Relaxed structures from a DFT study of interstitial Fe in Si (Fd-3m)

They can include metastable forms and reference structures, such as a clean host or a free molecule. Learned potentials proposed many of the starting structures, and made any amorphous part.

A periodic cell (FeSi256, charge +1, net moment 3 μB), relaxed in HSE06:
257
Lattice="-10.8781 10.8781 10.8781 10.8781 -10.8781 10.8781 10.8781 10.8781 -10.8781" pbc="T T T"
Si 10.885 8.156 -8.157
Si 8.205 10.873 -8.164
Si 6.843 9.474 -6.789
Si 10.879 5.438 -5.436
Si 8.182 8.135 -5.399
Si 4.077 4.076 -4.077
Si 9.517 4.078 -4.08
Si 14.955 4.082 -4.083
Si 6.789 6.788 -4.067
Si 12.238 6.8 -4.08
Si 9.529 9.528 -4.066
Si 6.804 12.243 -4.084
Si 4.087 14.979 -4.057
Si 5.439 2.718 -2.719
Si 10.876 2.719 -2.721
Si 2.72 5.438 -2.718
Si 8.161 5.434 -2.714
Si 13.598 5.44 -2.721
Si 5.438 8.161 -2.716
Si 10.883 8.156 -2.714
Si 2.722 10.878 -2.717
Si 8.156 10.879 -2.716
Si 5.439 13.595 -2.717
Si 2.715 16.33 -2.707
Si 4.079 1.359 -1.36
Si 9.516 1.363 -1.359
Si 14.946 1.37 -1.37
Si 1.36 4.079 -1.359
Si 6.796 4.078 -1.357
Si 12.233 4.084 -1.365
Si 4.076 6.8 -1.358
Si 9.517 6.799 -1.358
Si 14.954 6.8 -1.358
Si 1.359 9.517 -1.36
Si 6.798 9.519 -1.357
Si 4.08 12.237 -1.357
Si 1.36 14.957 -1.356
Si 0.006 0.002 -0.002
Si 5.439 0 -0.001
Si 10.874 0.001 0.003
Si 2.721 2.72 0
Si 8.156 2.72 0.002
Si 13.593 2.724 -0.007
Si 0.005 5.445 -0.003
Si 5.438 5.441 0
Si 10.877 5.439 0.001
Si 2.719 8.161 0.002
Si 8.158 8.158 0.001
Si 0 10.878 0
Si 5.439 10.878 0.003
Si 2.72 13.597 0.002
Si 8.156 13.598 0.002
Si 0.001 16.316 0.003
Si 17.722 1.369 1.314
Si -1.346 20.38 1.344
Si 4.08 -1.357 1.362
Si 9.515 -1.359 1.36
Si 1.363 1.36 1.36
Si 6.797 1.359 1.359
Si 12.242 1.365 1.354
Si -1.349 4.092 1.369
Si 4.079 4.08 1.359
Si 9.518 4.079 1.359
Si 14.952 4.074 1.354
Si 1.361 6.802 1.362
Si 6.798 6.798 1.36
Si 12.238 6.799 1.359
Si -1.36 9.518 1.36
Si 4.079 9.518 1.361
Si 9.518 9.518 1.36
Si 1.36 12.236 1.36
Si 6.799 12.238 1.361
Si -1.358 14.954 1.36
Si 4.08 14.957 1.36
Si 1.363 17.674 1.36
Si 5.439 -2.72 2.719
Si 10.874 -2.717 2.72
Si 2.722 0.002 2.722
Si 8.155 0 2.719
Si 13.595 0.017 2.737
Fe 16.299 0.019 2.738
Si 0.007 2.721 2.719
Si 5.438 2.72 2.719
Si 10.875 2.716 2.72
Si 16.299 2.72 2.737
Si 2.72 5.44 2.719
Si 8.158 5.439 2.72
Si 13.6 5.441 2.719
Si -0.002 8.158 2.72
Si 5.439 8.158 2.719
Si 10.878 8.159 2.72
Si -2.72 10.878 2.719
Si 2.719 10.877 2.72
Si 8.159 10.878 2.719
Si 0.001 13.595 2.72
Si 5.439 13.598 2.72
Si -2.718 16.31 2.721
Si 2.721 16.316 2.72
Si 4.079 -4.079 4.079
Si 9.516 -4.078 4.082
Si 14.946 -4.09 4.09
Si 1.364 -1.359 4.079
Si 6.797 -1.36 4.079
Si 12.242 -1.366 4.084
Si -1.35 1.37 4.09
Si 4.08 1.362 4.081
Si 9.515 1.359 4.078
Si -4.074 4.074 4.084
Si 1.363 4.082 4.081
Si 6.798 4.078 4.078
Si 12.216 4.101 4.071
Si -1.362 6.8 4.082
Si 4.079 6.799 4.079
Si 9.51 6.806 4.078
Si -4.08 9.52 4.079
Si 1.358 9.518 4.079
Si 6.796 9.521 4.078
Si -1.36 12.237 4.079
Si 4.077 12.24 4.078
Si -4.08 14.953 4.079
Si 1.358 14.958 4.078
Si -1.357 17.674 4.075
Si 14.874 1.441 4.162
Si 5.439 -5.438 5.438
Si 10.876 -5.44 5.438
Si 2.721 -2.72 5.439
Si 8.156 -2.718 5.439
Si 13.593 -2.726 5.443
Si 0.007 0 5.441
Si 5.438 -0.001 5.439
Si 10.875 0 5.436
Si 16.299 0.017 5.441
Si -2.713 2.724 5.443
Si 2.721 2.721 5.441
Si 8.156 2.719 5.439
Si 0.001 5.44 5.438
Si 5.438 5.438 5.437
Si 10.865 5.452 5.443
Si -2.722 8.16 5.439
Si 2.719 8.158 5.437
Si 8.153 8.164 5.439
Si -5.439 10.878 5.439
Si -0.001 10.877 5.438
Si 5.436 10.88 5.436
Si -2.72 13.596 5.439
Si 2.718 13.599 5.438
Si -5.439 16.31 5.441
Si 13.531 2.787 5.506
Si 9.517 -6.8 6.798
Si 6.796 -4.077 6.797
Si 12.233 -4.085 6.803
Si 4.079 -1.36 6.8
Si 9.518 -1.361 6.799
Si 14.952 -1.366 6.794
Si 1.363 1.362 6.801
Si 6.798 1.358 6.798
Si 12.216 1.352 6.82
Si -1.355 4.084 6.803
Si 4.081 4.08 6.8
Si 9.514 4.079 6.798
Si -4.079 6.799 6.799
Si 1.36 6.8 6.798
Si 6.798 6.796 6.795
Si 12.238 6.802 6.798
Si -6.798 9.519 6.798
Si -1.363 9.52 6.797
Si 4.079 9.519 6.795
Si 9.52 9.519 6.795
Si -4.08 12.238 6.8
Si 1.357 12.24 6.795
Si 6.798 12.238 6.795
Si 10.879 -8.156 8.157
Si 8.161 -5.433 8.153
Si 5.438 -2.72 8.16
Si 10.877 -2.718 8.159
Si 2.72 -0.001 8.16
Si 8.158 0 8.158
Si 0.001 2.719 8.16
Si 5.438 2.717 8.157
Si 10.865 2.724 8.171
Si -2.721 5.439 8.159
Si 2.716 5.438 8.157
Si 8.155 5.438 8.157
Si -5.44 8.159 8.158
Si -0.006 8.156 8.153
Si 5.437 8.156 8.152
Si 10.879 8.161 8.157
Si -8.157 10.879 8.157
Si -2.72 10.878 8.16
Si 2.717 10.878 8.151
Si 8.16 10.88 8.152
Si 5.439 13.599 8.151
Si 6.789 -6.786 9.507
Si 9.517 -4.077 9.519
Si 1.361 -1.358 9.521
Si 6.798 -1.36 9.518
Si -1.361 1.363 9.52
Si 4.079 1.359 9.519
Si 9.511 1.358 9.526
Si -4.079 4.079 9.519
Si 1.36 4.078 9.52
Si 6.798 4.076 9.516
Si -6.798 6.806 9.526
Si -1.362 6.799 9.519
Si 4.083 6.796 9.515
Si 9.525 6.791 9.511
Si -9.515 9.519 9.516
Si -4.08 9.518 9.518
Si 1.346 9.528 9.507
Si 6.814 9.502 9.504
Si 5.444 10.874 10.831
Si 8.183 -8.118 10.854
Si 5.438 -5.436 10.881
Si 2.719 -2.718 10.88
Si 8.158 -2.718 10.878
Si -0.002 0 10.878
Si 5.439 0 10.878
Si 2.719 2.718 10.878
Si 8.153 2.719 10.883
Si -5.44 5.439 10.878
Si -0.006 5.434 10.876
Si 5.437 5.432 10.876
Si 2.679 8.135 10.854
Si 8.167 8.149 10.869
Si -8.159 8.164 10.883
Si -2.722 8.158 10.878
Si 6.798 -4.076 12.239
Si 4.079 -1.358 12.238
Si 1.358 1.359 12.238
Si 6.796 1.358 12.24
Si -1.363 4.078 12.24
Si 4.079 4.075 12.238
Si -4.08 6.798 12.238
Si 1.347 6.788 12.247
Si 6.814 6.785 12.222
Si 4.069 9.474 12.194
Si 8.155 -5.436 13.599
Si 5.439 -2.717 13.598
Si 2.719 0 13.597
Si -0.002 2.718 13.597
Si 5.436 2.717 13.6
Si -2.72 5.441 13.598
Si 2.718 5.432 13.597
Si 5.444 8.112 13.593
Si 4.08 -4.076 14.957
Si 1.36 -1.36 14.956
Si -1.36 1.359 14.957
Si 4.077 1.358 14.959
Si -4.08 4.08 14.957
Si 1.357 4.076 14.959
Si 5.439 -5.437 16.314
Si 2.72 -2.718 16.317
Si 0.001 0.001 16.315
Si -2.72 2.72 16.315
Si 2.718 2.718 16.319
Si 1.358 1.358 17.678
Si -1.357 1.356 20.393

A periodic cell (FeSi256, net moment 2 μB), relaxed in HSE06:
257
Lattice="-10.8781 10.8781 10.8781 10.8781 -10.8781 10.8781 10.8781 10.8781 -10.8781" pbc="T T T"
Si 9.514 6.803 -6.795
Si 6.803 9.515 -6.795
Si 5.438 5.438 -5.439
Si 10.875 5.439 -5.441
Si 8.155 8.155 -5.436
Si 5.439 10.875 -5.44
Si 4.078 4.079 -4.079
Si 9.517 4.079 -4.079
Si 14.956 4.079 -4.08
Si 6.796 6.796 -4.077
Si 12.232 6.795 -4.075
Si 4.078 9.518 -4.079
Si 9.514 9.515 -4.084
Si 6.794 12.232 -4.075
Si 4.079 14.957 -4.08
Si 5.44 2.72 -2.721
Si 10.877 2.719 -2.719
Si 16.316 2.72 -2.721
Si 2.719 5.441 -2.721
Si 8.158 5.438 -2.718
Si 13.597 5.438 -2.718
Si 5.438 8.159 -2.718
Si 10.875 8.16 -2.72
Si 2.719 10.878 -2.719
Si 8.16 10.875 -2.72
Si 5.437 13.598 -2.718
Si 2.719 16.316 -2.721
Si 9.517 1.359 -1.359
Si 14.956 1.36 -1.36
Si 6.798 4.079 -1.359
Si 12.237 4.079 -1.359
Si 4.078 6.799 -1.359
Si 9.517 6.799 -1.359
Si 1.359 9.518 -1.359
Si 6.798 9.518 -1.359
Si 4.078 12.237 -1.359
Si 1.36 14.957 -1.36
Si 5.438 -0.003 0.001
Si 10.878 0 0
Si 16.317 0.003 0.002
Si 2.734 2.735 -0.015
Si 8.157 2.719 0.001
Si 13.597 2.72 0
Si -0.004 5.439 0.001
Si 5.44 5.441 0
Si 10.877 5.439 0
Si 2.718 8.158 0.001
Si 8.158 8.159 0.001
Si -0.001 10.878 0
Si 5.438 10.878 0
Si 2.719 13.597 0
Si 0.003 16.317 0.001
Si 1.381 1.381 1.338
Si 9.518 -1.359 1.36
Si 14.958 -1.359 1.361
Si 6.797 1.359 1.361
Si 12.237 1.36 1.36
Si 17.681 1.364 1.356
Si 4.083 4.084 1.365
Si 9.517 4.079 1.36
Si 14.956 4.08 1.359
Si 1.358 6.798 1.361
Si 6.799 6.8 1.361
Si 12.237 6.799 1.359
Si -1.36 9.519 1.36
Si 4.078 9.518 1.36
Si 9.518 9.519 1.36
Si 1.359 12.238 1.36
Si 6.799 12.238 1.359
Si -1.359 14.959 1.361
Si 4.079 14.957 1.359
Si 1.363 17.681 1.356
Si 5.438 -2.718 2.716
Si 10.878 -2.719 2.72
Si 16.317 -2.718 2.723
Fe -0.001 0 2.72
Si 2.731 0 2.72
Si 8.158 0 2.72
Si 13.597 0 2.72
Si 19.025 0 2.72
Si -0.001 2.731 2.72
Si 5.438 2.718 2.723
Si 10.878 2.719 2.72
Si 16.317 2.718 2.716
Si -2.719 5.439 2.716
Si 2.718 5.439 2.723
Si 8.158 5.439 2.72
Si 13.597 5.439 2.719
Si -0.001 8.159 2.72
Si 5.439 8.159 2.72
Si 10.878 8.159 2.72
Si -2.72 10.878 2.72
Si 2.719 10.878 2.72
Si 8.158 10.878 2.72
Si -0.001 13.598 2.72
Si 5.439 13.598 2.719
Si -2.719 16.317 2.723
Si 2.718 16.317 2.716
Si -0.001 19.025 2.72
Si 9.517 -4.079 4.079
Si 14.956 -4.079 4.08
Si 1.381 -1.381 4.101
Si 6.797 -1.359 4.078
Si 12.237 -1.36 4.079
Si -1.382 1.382 4.101
Si 4.074 1.364 4.083
Si 9.518 1.36 4.079
Si 14.958 1.359 4.078
Si 1.363 4.075 4.083
Si 6.799 4.08 4.08
Si 12.238 4.079 4.079
Si -1.359 6.798 4.078
Si 4.079 6.8 4.08
Si 9.518 6.799 4.08
Si -4.079 9.518 4.079
Si 1.359 9.519 4.079
Si 6.799 9.519 4.08
Si -1.36 12.238 4.079
Si 4.078 12.239 4.079
Si -4.08 14.957 4.08
Si 1.358 14.959 4.078
Si 5.44 -5.44 5.439
Si 10.877 -5.439 5.439
Si 8.157 -2.718 5.438
Si 13.597 -2.719 5.439
Si 5.438 0.003 5.438
Si 10.878 0 5.439
Si 2.722 2.723 5.443
Si 8.159 2.72 5.439
Si 13.598 2.719 5.438
Si -5.441 5.441 5.439
Si 0.003 5.439 5.438
Si 5.44 5.44 5.439
Si 10.878 5.439 5.439
Si -2.719 8.158 5.438
Si 2.719 8.159 5.439
Si 8.159 8.16 5.44
Si -5.439 10.878 5.439
Si 0 10.878 5.439
Si 5.438 10.879 5.439
Si -2.72 13.597 5.439
Si 2.718 13.599 5.438
Si 2.734 -2.734 5.454
Si 0 0 5.451
Si -2.735 2.735 5.454
Si 9.517 -6.798 6.798
Si 6.798 -4.078 6.798
Si 12.236 -4.078 6.798
Si 4.083 -1.354 6.803
Si 9.517 -1.359 6.798
Si 1.363 1.364 6.795
Si 6.799 1.36 6.799
Si 12.238 1.359 6.799
Si -1.355 4.083 6.803
Si 4.081 4.082 6.801
Si 9.519 4.079 6.798
Si -4.079 6.799 6.798
Si 1.36 6.8 6.799
Si 6.799 6.8 6.799
Si 12.238 6.799 6.798
Si -6.799 9.518 6.798
Si -1.36 9.518 6.798
Si 4.078 9.519 6.798
Si 9.519 9.519 6.8
Si -4.079 12.237 6.798
Si 1.359 12.239 6.799
Si 6.798 12.239 6.798
Si 10.874 -8.16 8.159
Si 8.158 -5.438 8.158
Si 5.44 -2.719 8.16
Si 10.877 -2.719 8.158
Si 2.718 0.003 8.159
Si 8.158 0.001 8.159
Si 0.003 2.718 8.159
Si 5.44 2.72 8.16
Si 10.878 2.719 8.158
Si -2.72 5.441 8.16
Si 2.719 5.44 8.16
Si 8.158 5.438 8.157
Si -5.439 8.159 8.158
Si 0 8.159 8.159
Si 5.437 8.159 8.157
Si 10.881 8.16 8.159
Si -8.161 10.875 8.159
Si -2.72 10.878 8.158
Si 2.719 10.879 8.158
Si 8.16 10.881 8.159
Si 9.514 -9.514 9.523
Si 6.796 -6.796 9.516
Si 12.232 -6.795 9.514
Si 4.078 -4.078 9.519
Si 9.517 -4.078 9.518
Si 1.358 -1.359 9.517
Si 6.799 -1.359 9.519
Si -1.359 1.359 9.517
Si 4.079 1.36 9.519
Si 9.518 1.36 9.519
Si -4.079 4.079 9.518
Si 1.36 4.08 9.519
Si 6.799 4.079 9.519
Si -6.797 6.797 9.516
Si -1.359 6.8 9.519
Si 4.079 6.8 9.519
Si 9.523 6.795 9.514
Si -9.515 9.515 9.523
Si -4.079 9.518 9.518
Si 1.36 9.519 9.519
Si 6.794 9.524 9.514
Si -6.795 12.232 9.514
Si 8.155 -8.155 10.875
Si 5.438 -5.438 10.878
Si 2.718 -2.718 10.877
Si 8.158 -2.719 10.878
Si -0.001 0 10.878
Si 5.439 0.001 10.878
Si -2.719 2.719 10.877
Si 2.719 2.72 10.879
Si 8.159 2.721 10.879
Si -5.439 5.438 10.878
Si 0 5.439 10.878
Si 5.437 5.438 10.878
Si 8.143 8.144 10.863
Si -8.156 8.155 10.875
Si -2.72 8.159 10.878
Si 2.72 8.16 10.879
Si 9.514 -6.803 12.234
Si 6.798 -4.079 12.237
Si 4.078 -1.359 12.237
Si 1.359 1.36 12.238
Si 6.799 1.36 12.238
Si -1.36 4.079 12.237
Si 4.078 4.079 12.239
Si -4.079 6.799 12.237
Si 1.36 6.799 12.238
Si 6.794 6.795 12.244
Si -6.804 9.515 12.234
Si 9.496 9.497 12.216
Si 5.438 -2.719 13.597
Si 2.719 0 13.598
Si -0.001 2.719 13.598
Si 5.438 2.719 13.598
Si -2.72 5.439 13.597
Si 2.719 5.439 13.598
Si 6.794 -6.795 14.952
Si 4.078 -4.078 14.957
Si 1.359 -1.36 14.957
Si -1.36 1.36 14.957
Si 4.078 1.359 14.958
Si -4.079 4.079 14.957
Si 1.359 4.079 14.958
Si -6.795 6.795 14.952
Si 2.719 -2.719 16.317
Si -0.001 0 16.317
Si -2.72 2.72 16.317
Si 2.718 2.719 16.318
Si 1.358 1.359 17.678
Si -0.001 0 21.745

A periodic cell (FeSi256, charge +1, net moment 3 μB), relaxed in DD-r2SCAN (8.5% exact exchange):
257
Lattice="-10.8755 10.8755 10.8755 10.8755 -10.8755 10.8755 10.8755 10.8755 -10.8755" pbc="T T T"
Si 10.881 8.154 -8.155
Si 8.201 10.87 -8.162
Si 6.836 9.476 -6.796
Si 10.875 5.438 -5.435
Si 8.175 8.138 -5.401
Si 4.076 4.075 -4.076
Si 9.514 4.077 -4.079
Si 14.951 4.08 -4.082
Si 6.787 6.787 -4.067
Si 12.235 6.798 -4.079
Si 9.525 9.525 -4.067
Si 6.803 12.239 -4.085
Si 4.086 14.974 -4.058
Si 5.438 2.717 -2.718
Si 2.719 5.436 -2.718
Si 8.159 5.433 -2.714
Si 13.595 5.439 -2.72
Si 5.436 8.159 -2.716
Si 10.879 8.154 -2.714
Si 2.722 10.875 -2.717
Si 8.153 10.876 -2.716
Si 5.438 13.591 -2.717
Si 2.714 16.325 -2.707
Si 4.078 1.359 -1.36
Si 9.515 1.362 -1.358
Si 14.944 1.369 -1.369
Si 1.36 4.077 -1.358
Si 6.795 4.077 -1.358
Si 12.23 4.082 -1.365
Si 4.075 6.799 -1.359
Si 9.515 6.798 -1.358
Si 14.95 6.798 -1.358
Si 1.359 9.515 -1.36
Si 6.796 9.517 -1.357
Si 4.079 12.234 -1.357
Si 1.36 14.952 -1.356
Si 0.006 0.001 -0.003
Si 5.437 -0.001 -0.001
Si 10.872 0.001 0.003
Si 2.72 2.719 0
Si 8.155 2.719 0.001
Si 13.59 2.723 -0.008
Si 0.004 5.443 -0.002
Si 5.437 5.439 -0.001
Si 10.875 5.438 0.001
Si 2.718 8.158 0.002
Si 8.156 8.156 0.001
Si 0 10.876 0
Si 5.438 10.875 0.003
Si 2.719 13.593 0.002
Si 0.001 16.311 0.002
Si 17.712 1.36 1.32
Si 4.079 -1.357 1.362
Si 9.513 -1.359 1.36
Si 1.363 1.359 1.36
Si 6.795 1.359 1.359
Si 12.241 1.364 1.353
Si -1.35 4.09 1.369
Si 4.078 4.079 1.359
Si 9.516 4.078 1.358
Si 14.949 4.071 1.353
Si 1.36 6.799 1.361
Si 6.797 6.797 1.359
Si 12.235 6.797 1.358
Si -1.359 9.516 1.359
Si 4.078 9.516 1.361
Si 9.516 9.516 1.359
Si 1.36 12.233 1.359
Si 6.797 12.234 1.361
Si -1.357 14.95 1.359
Si 4.079 14.953 1.359
Si 1.363 17.67 1.359
Si 5.437 -2.72 2.718
Si 10.872 -2.716 2.72
Si 2.721 0.002 2.721
Si 8.153 0 2.718
Si 13.596 0.018 2.737
Fe 16.289 0.025 2.743
Si 0.006 2.72 2.719
Si 5.437 2.719 2.718
Si 10.873 2.715 2.718
Si 16.294 2.716 2.737
Si 2.72 5.438 2.718
Si 8.156 5.437 2.719
Si 13.598 5.439 2.718
Si -0.002 8.156 2.719
Si 5.438 8.156 2.719
Si 10.876 8.156 2.719
Si -2.719 10.875 2.718
Si 2.718 10.874 2.719
Si 8.157 10.875 2.719
Si 0.001 13.592 2.719
Si 5.438 13.594 2.719
Si -2.717 16.307 2.72
Si 2.721 16.312 2.719
Si 4.078 -4.078 4.078
Si 9.515 -4.077 4.081
Si 14.944 -4.088 4.088
Si 1.363 -1.359 4.078
Si 6.795 -1.36 4.078
Si 12.241 -1.366 4.083
Si -1.35 1.369 4.088
Si 4.079 1.362 4.08
Si 9.513 1.358 4.077
Si -4.073 4.071 4.083
Si 1.362 4.08 4.08
Si 6.797 4.077 4.077
Si 12.214 4.099 4.07
Si -1.361 6.798 4.081
Si 4.079 6.797 4.078
Si 9.509 6.804 4.077
Si -4.078 9.517 4.078
Si 1.358 9.515 4.078
Si 6.794 9.518 4.077
Si -1.36 12.234 4.078
Si 4.076 12.237 4.077
Si -4.079 14.95 4.078
Si 1.357 14.955 4.076
Si -1.359 17.671 4.074
Si 14.874 1.438 4.157
Si 5.438 -5.437 5.436
Si 2.72 -2.719 5.438
Si 8.154 -2.717 5.438
Si 13.59 -2.727 5.442
Si 0.006 0 5.439
Si 5.437 -0.001 5.438
Si 10.873 0 5.434
Si 16.294 0.018 5.436
Si -2.712 2.723 5.442
Si 2.72 2.721 5.44
Si 8.155 2.718 5.437
Si 0.001 5.439 5.437
Si 5.437 5.436 5.435
Si 10.863 5.45 5.442
Si -2.721 8.158 5.438
Si 2.718 8.156 5.436
Si 8.152 8.161 5.438
Si -5.437 10.876 5.438
Si -0.001 10.875 5.436
Si 5.435 10.877 5.435
Si -2.719 13.592 5.438
Si 2.716 13.596 5.436
Si -5.438 16.306 5.439
Si 13.53 2.783 5.502
Si 9.514 -6.798 6.796
Si 6.795 -4.076 6.796
Si 12.23 -4.084 6.801
Si 4.078 -1.36 6.798
Si 9.516 -1.361 6.797
Si 14.949 -1.366 6.79
Si 1.362 1.361 6.799
Si 6.797 1.358 6.796
Si 12.214 1.351 6.818
Si -1.354 4.082 6.801
Si 4.08 4.08 6.799
Si 9.512 4.077 6.796
Si -4.078 6.797 6.797
Si 1.36 6.798 6.796
Si 6.797 6.794 6.793
Si 12.236 6.8 6.796
Si -6.796 9.516 6.796
Si -1.362 9.518 6.796
Si 4.078 9.516 6.793
Si 9.518 9.516 6.793
Si -4.078 12.234 6.798
Si 1.357 12.237 6.794
Si 6.796 12.234 6.793
Si 2.717 10.875 8.15
Si 5.438 13.595 8.15
Si 10.875 -8.154 8.157
Si 8.159 -5.433 8.152
Si 5.437 -2.72 8.158
Si 10.875 -2.718 8.157
Si 2.72 -0.001 8.157
Si 8.156 0 8.156
Si 0.001 2.718 8.158
Si 5.437 2.717 8.155
Si 10.863 2.723 8.169
Si -2.72 5.438 8.157
Si 2.716 5.438 8.157
Si 8.154 5.436 8.155
Si -5.438 8.156 8.156
Si -0.005 8.154 8.152
Si 5.436 8.154 8.15
Si 10.877 8.159 8.155
Si -8.155 10.876 8.155
Si -2.719 10.876 8.158
Si 8.159 10.877 8.15
Si -0.002 13.593 8.155
Si 6.787 -6.786 9.506
Si 9.515 -4.077 9.517
Si 1.36 -1.358 9.518
Si 6.797 -1.36 9.515
Si -1.361 1.362 9.517
Si 4.079 1.359 9.516
Si 9.509 1.358 9.523
Si -4.078 4.078 9.516
Si 1.36 4.077 9.517
Si 6.797 4.075 9.513
Si -6.796 6.804 9.523
Si -1.361 6.798 9.517
Si 4.082 6.796 9.515
Si 9.524 6.789 9.508
Si -9.513 9.516 9.513
Si -4.078 9.516 9.515
Si 1.348 9.525 9.506
Si 6.813 9.5 9.502
Si 9.517 12.231 9.515
Si 5.443 10.87 10.83
Si 8.175 -8.12 10.856
Si 5.436 -5.435 10.878
Si 2.718 -2.717 10.877
Si 8.156 -2.718 10.875
Si -0.002 0 10.875
Si 5.438 0 10.875
Si -2.721 2.719 10.877
Si 2.718 2.717 10.875
Si 8.152 2.719 10.88
Si -5.438 5.437 10.875
Si -0.005 5.433 10.873
Si 5.436 5.431 10.873
Si 2.682 8.138 10.857
Si 8.166 8.147 10.865
Si -8.157 8.161 10.88
Si -2.72 8.156 10.875
Si 6.796 -4.076 12.236
Si 4.078 -1.358 12.234
Si 1.358 1.359 12.234
Si 6.794 1.358 12.237
Si -1.362 4.077 12.237
Si 4.078 4.074 12.235
Si -4.078 6.796 12.235
Si 1.348 6.787 12.244
Si 6.813 6.783 12.219
Si 4.077 9.477 12.196
Si 9.529 9.5 12.219
Si 8.153 -5.435 13.595
Si 5.438 -2.716 13.594
Si 2.718 0 13.593
Si -0.001 2.717 13.593
Si 5.435 2.716 13.596
Si -2.719 5.439 13.595
Si 2.717 5.431 13.594
Si 5.443 8.111 13.589
Si 4.079 -4.076 14.952
Si 1.36 -1.359 14.952
Si -1.36 1.359 14.953
Si 4.076 1.358 14.956
Si -4.078 4.079 14.953
Si 1.357 4.075 14.956
Si 5.438 -5.436 16.309
Si 2.719 -2.717 16.312
Si 0.001 0 16.311
Si -2.719 2.719 16.311
Si 2.716 2.717 16.315
Si -0.002 5.436 16.312
Si 1.357 1.358 17.674
